Tetragonal Ti2CoN2 from first principles

Ti2CoN2 was derived from Hf2CoN2 (I4/mmm; itself a constructed crystal) by replacing Hf by Ti.

The geometry is from PBEsol (VASP, 520 eV cutoff) under symmetry constraints. Values from the machine-learned potential MACE-MPA-0 and r2SCAN (VASP) follow a separate relaxation.

Computing times, on virtual CPUs of a shared Intel Xeon server
Method | k-points | One run
PBEsol (VASP) | 12×12×12 | 2 min on 2 CPUs
r2SCAN (VASP) | 12×12×12 | 4.9 min on 8 CPUs
r2SCAN-L (VASP) | 12×12×12 | 12 min on 6 CPUs
HSE06 (VASP) | 7×7×7 | 81 min on 16 CPUs
RPA@PBEsol (VASP) | n/a | 2.1 h on 16 CPUs
MACE-MPA-0 | n/a | under 1 s on 1 CPU
One run is the wall time to compute the 5-atom cell from scratch, at fixed geometry with those k-points, plus any analysis of its bands, orbitals and charges, which differs between methods. The RPA's time for a cell covers about twenty starts of its program, on the primitive cell and several k-meshes, which count as one run.

In a related crystal, the spin moment per atom still moved on a denser k-mesh. The density of states is a broadened average over interpolated bands, and can be 20% or more from the value at the Fermi level itself. Bulk Ti2CoN2 was computed with parallel spins. At its relaxed geometry under PBEsol, the lower of two antiparallel starts ends within 15 meV per magnetic atom, so the true order is left open.

The crystal is tetragonal (I4/mmm). Its primitive cell in extended XYZ format, in Å:
5
Lattice="2.9279 0 0 0 2.9279 0 1.464 -1.464 5.6743" pbc="T T T"
N 2.928 0 1.868
N 1.464 1.464 3.806
Co 0 0 0
Ti 2.928 0 3.948
Ti 1.464 1.464 1.726

At 0 K, MACE-MPA-0 finds no imaginary vibration in a supercell of 20 atoms. The RPA's numerical error is about 5 meV per atom in a crystal with a clear gap and 15 in one without (40 in a magnetic metal), or at times three times that, so it doesn't resolve smaller differences. Its formation energies count from magnetic elements whose own energies can be 0.1 to 0.2 eV per atom off. In RPA@PBEsol (VASP), at the PBEsol geometry and so with some strain energy, this crystal's formation energy from the elements is −1.314 eV/atom.

Property | PBEsol | MACE-MPA-0 | r2SCAN
Formation energy (eV/atom) | −1.519 | −1.325 | −1.519
Spin moment per atom (μB) | 0.12 | n/a | 0.15
Volume per atom (Å³) | 9.73 | 10.08 | 9.95
Bulk modulus (GPa) | n/a | 241 | n/a
Density of states at E_F (states/eV per atom) | 0.35 | n/a | 0.27

It has no band gap in PBEsol, and the states at the Fermi level are mainly Ti d and Co d. PBEsol+DMFT in the program w2dynamics has no result, as it moved more charge than its fixed density allows.